Relaxed structures: Fm-3m Ag(111) on P-43m Cu3TaS4(110)

17 cells of Ag(111) on 3 of Cu3TaS4(110), with [2-31] along [1-10]; the film is strained by +3.1% and −0.4% in the plane and −0.8% along its normal. The learned potential PET-MAD placed the film on the substrate, for up to three pairs of terminations. DFT then relaxed up to 6 Å on each side of the interface, with the rest of the substrate held and the rest of the film rigid, and the same atoms of each slab alone.

The interface (Ag85Cu45S60Ta15), relaxed in r2SCAN+rVV10:
205
Lattice="0 7.7047 0 -16.3441 0 0 0 0 44.8" pbc="T T F"
S -12.173 4.212 7.205
S -6.725 4.212 7.205
S -1.277 4.212 7.205
Cu -13.375 6 7.656
Cu -7.926 6 7.656
Cu -2.478 6 7.656
Ta -13.603 3.852 9.02
Ta -8.155 3.852 9.02
Ta -2.707 3.852 9.02
S -14.979 2.035 9.064
S -9.53 2.035 9.064
S -4.082 2.035 9.064
Cu -16.328 3.923 9.118
Cu -10.88 3.923 9.118
Cu -5.432 3.923 9.118
S -14.942 5.798 9.206
S -9.494 5.798 9.206
S -4.046 5.798 9.206
S -12.308 3.804 10.936
S -6.86 3.804 10.936
S -1.412 3.804 10.936
Cu -13.691 1.918 10.981
Cu -8.243 1.918 10.981
Cu -2.795 1.918 10.981
Cu -13.566 5.724 11.057
Cu -8.118 5.724 11.057
Cu -2.67 5.724 11.057
S -12.291 7.703 11.055
S -6.843 7.703 11.055
S -1.395 7.703 11.055
Ta -13.62 0 12.935
Cu -10.896 0 12.935
Ta -8.172 0 12.935
Cu -5.448 0 12.935
Ta -2.724 0 12.935
Cu 0 0 12.935
S -14.953 1.885 12.935
S -9.505 1.885 12.935
S -4.057 1.885 12.935
S -14.953 5.819 12.935
S -9.505 5.819 12.935
S -4.057 5.819 12.935
S -12.287 0 14.82
S -6.839 0 14.82
S -1.391 0 14.82
Cu -13.62 1.926 14.861
Cu -8.172 1.926 14.861
Cu -2.724 1.926 14.861
S -12.287 3.852 14.902
S -6.839 3.852 14.902
S -1.391 3.852 14.902
Cu -13.62 5.779 14.861
Cu -8.172 5.779 14.861
Cu -2.724 5.779 14.861
S -14.953 1.967 16.787
S -9.505 1.967 16.787
S -4.057 1.967 16.787
Ta -13.62 3.852 16.787
Cu -10.896 3.852 16.787
Ta -8.172 3.852 16.787
Cu -5.448 3.852 16.787
Ta -2.724 3.852 16.787
Cu 0 3.852 16.787
S -14.953 5.738 16.787
S -9.505 5.738 16.787
S -4.057 5.738 16.787
Cu -13.62 1.926 18.713
Cu -8.172 1.926 18.713
Cu -2.724 1.926 18.713
S -12.287 3.852 18.673
S -6.839 3.852 18.673
S -1.391 3.852 18.673
Cu -13.62 5.779 18.713
Cu -8.172 5.779 18.713
Cu -2.724 5.779 18.713
S -12.287 0 18.754
S -6.839 0 18.754
S -1.391 0 18.754
Ta -13.62 0 20.64
Cu -10.896 0 20.64
Ta -8.172 0 20.64
Cu -5.448 0 20.64
Ta -2.724 0 20.64
Cu 0 0 20.64
S -14.953 1.885 20.64
S -9.505 1.885 20.64
S -4.057 1.885 20.64
S -14.953 5.819 20.64
S -9.505 5.819 20.64
S -4.057 5.819 20.64
S -1.391 0.007 22.523
S -12.337 3.797 22.524
Cu -8.117 5.731 22.525
Cu -2.714 5.765 22.54
S -12.289 7.703 22.522
S -6.826 7.688 22.515
Cu -13.697 1.897 22.586
Cu -8.175 1.905 22.559
Cu -2.739 1.939 22.6
S -6.833 3.807 22.569
S -1.401 3.865 22.604
Cu -13.58 5.75 22.552
Cu -10.824 3.794 24.225
Cu -5.396 3.837 24.363
Cu -16.272 3.959 24.388
S -9.492 5.713 24.384
S -4.096 5.773 24.401
S -14.979 2.025 24.508
S -9.462 1.953 24.459
Ta -13.555 3.809 24.501
Ta -8.138 3.812 24.489
Ta -2.687 3.917 24.531
S -14.805 5.778 24.523
S -3.97 2.025 24.555
S -12.025 3.888 26.218
S -6.722 3.978 26.285
S -1.253 4.342 26.284
Cu -2.973 6.091 26.306
Cu -13.517 5.789 26.385
Cu -8.486 5.854 26.36
Ag -3.537 0.531 28.093
Ag -6.468 0.149 28.23
Ag -9.33 7.495 28.217
Ag -0.653 1.089 28.288
Ag -14.122 1.525 28.273
Ag -11.216 2.008 28.286
Ag -8.351 2.446 28.275
Ag -5.423 2.781 28.322
Ag -2.636 3.274 28.307
Ag -10.237 4.82 28.301
Ag -15.083 6.575 28.315
Ag -12.219 7.048 28.295
Ag -16.002 3.778 28.36
Ag -4.523 5.623 28.366
Ag -1.599 6.157 28.44
Ag -13.23 4.284 28.499
Ag -7.394 5.224 28.531
Ag -10.863 0.376 30.613
Ag -7.974 0.818 30.613
Ag -5.086 1.22 30.593
Ag -2.23 1.695 30.606
Ag -15.674 2.154 30.623
Ag -9.901 3.093 30.591
Ag -4.15 3.956 30.622
Ag -12.778 2.597 30.651
Ag -7.005 3.493 30.664
Ag -1.276 4.411 30.65
Ag -14.767 4.903 30.68
Ag -11.825 5.351 30.668
Ag -8.989 5.824 30.684
Ag -6.054 6.25 30.696
Ag -3.191 6.695 30.676
Ag -0.286 7.158 30.668
Ag -13.741 7.607 30.661
Ag -1.858 0.052 32.961
Ag -15.318 0.505 32.961
Ag -12.433 0.959 32.961
Ag -9.549 1.412 32.961
Ag -6.665 1.865 32.961
Ag -3.781 2.318 32.961
Ag -0.896 2.771 32.961
Ag -14.356 3.225 32.961
Ag -11.472 3.678 32.961
Ag -8.588 4.131 32.961
Ag -5.703 4.584 32.961
Ag -2.819 5.037 32.961
Ag -16.279 5.491 32.961
Ag -13.395 5.944 32.961
Ag -10.511 6.397 32.961
Ag -7.626 6.85 32.961
Ag -4.742 7.304 32.961
Ag -6.306 0.217 35.276
Ag -3.422 0.67 35.276
Ag -0.537 1.123 35.276
Ag -13.997 1.577 35.276
Ag -11.113 2.03 35.276
Ag -8.229 2.483 35.276
Ag -5.344 2.936 35.276
Ag -2.46 3.389 35.276
Ag -15.92 3.843 35.276
Ag -13.036 4.296 35.276
Ag -10.152 4.749 35.276
Ag -7.267 5.202 35.276
Ag -4.383 5.655 35.276
Ag -1.499 6.109 35.276
Ag -14.959 6.562 35.276
Ag -12.074 7.015 35.276
Ag -9.19 7.468 35.276
Ag -10.757 0.379 37.606
Ag -7.873 0.832 37.606
Ag -4.989 1.285 37.606
Ag -2.105 1.738 37.606
Ag -15.565 2.192 37.606
Ag -12.68 2.645 37.606
Ag -9.796 3.098 37.606
Ag -6.912 3.551 37.606
Ag -4.027 4.005 37.606
Ag -1.143 4.458 37.606
Ag -14.603 4.911 37.606
Ag -11.719 5.364 37.606
Ag -8.835 5.817 37.606
Ag -5.95 6.271 37.606
Ag -3.066 6.724 37.606
Ag -0.182 7.177 37.606
Ag -13.642 7.63 37.606

The strained slab of Fm-3m Ag(111) alone (Ag85), relaxed in r2SCAN+rVV10:
85
Lattice="0 7.7047 0 -16.3441 0 0 0 0 22.4" pbc="T T F"
Ag -6.429 0.182 6.554
Ag -3.544 0.635 6.552
Ag -0.659 1.09 6.554
Ag -14.118 1.542 6.554
Ag -11.235 1.998 6.554
Ag -8.351 2.448 6.553
Ag -5.467 2.901 6.553
Ag -2.584 3.356 6.553
Ag -16.044 3.809 6.553
Ag -13.163 4.264 6.554
Ag -10.278 4.716 6.554
Ag -7.394 5.167 6.554
Ag -4.51 5.62 6.554
Ag -1.624 6.075 6.553
Ag -15.084 6.529 6.554
Ag -12.199 6.982 6.554
Ag -9.315 7.436 6.553
Ag -10.879 0.349 8.886
Ag -7.994 0.801 8.885
Ag -5.109 1.253 8.885
Ag -2.225 1.707 8.885
Ag -15.684 2.161 8.885
Ag -12.8 2.614 8.885
Ag -9.915 3.069 8.885
Ag -7.031 3.52 8.884
Ag -4.149 3.973 8.885
Ag -1.264 4.426 8.884
Ag -14.726 4.881 8.886
Ag -11.842 5.333 8.885
Ag -8.958 5.788 8.885
Ag -6.074 6.239 8.885
Ag -3.189 6.691 8.885
Ag -0.305 7.146 8.885
Ag -13.763 7.599 8.885
Ag -1.865 0.06 11.204
Ag -15.325 0.513 11.204
Ag -12.44 0.966 11.204
Ag -9.556 1.419 11.204
Ag -6.672 1.873 11.204
Ag -3.788 2.326 11.204
Ag -0.903 2.779 11.204
Ag -14.363 3.232 11.204
Ag -11.479 3.686 11.204
Ag -8.595 4.139 11.204
Ag -5.71 4.592 11.204
Ag -2.826 5.045 11.204
Ag -16.286 5.498 11.204
Ag -13.402 5.952 11.204
Ag -10.518 6.405 11.204
Ag -7.633 6.858 11.204
Ag -4.749 7.311 11.204
Ag -6.313 0.225 13.518
Ag -3.429 0.678 13.518
Ag -0.544 1.131 13.518
Ag -14.004 1.584 13.518
Ag -11.12 2.037 13.518
Ag -8.236 2.491 13.518
Ag -5.351 2.944 13.518
Ag -2.467 3.397 13.518
Ag -15.927 3.85 13.518
Ag -13.043 4.303 13.518
Ag -10.159 4.757 13.518
Ag -7.274 5.21 13.518
Ag -4.39 5.663 13.518
Ag -1.506 6.116 13.518
Ag -14.966 6.57 13.518
Ag -12.082 7.023 13.518
Ag -9.197 7.476 13.518
Ag -10.764 0.387 15.848
Ag -7.88 0.84 15.848
Ag -4.996 1.293 15.848
Ag -2.112 1.746 15.848
Ag -15.572 2.199 15.848
Ag -12.687 2.653 15.848
Ag -9.803 3.106 15.848
Ag -6.919 3.559 15.848
Ag -4.035 4.012 15.848
Ag -1.15 4.465 15.848
Ag -14.61 4.919 15.848
Ag -11.726 5.372 15.848
Ag -8.842 5.825 15.848
Ag -5.957 6.278 15.848
Ag -3.073 6.731 15.848
Ag -0.189 7.185 15.848
Ag -13.649 7.638 15.848
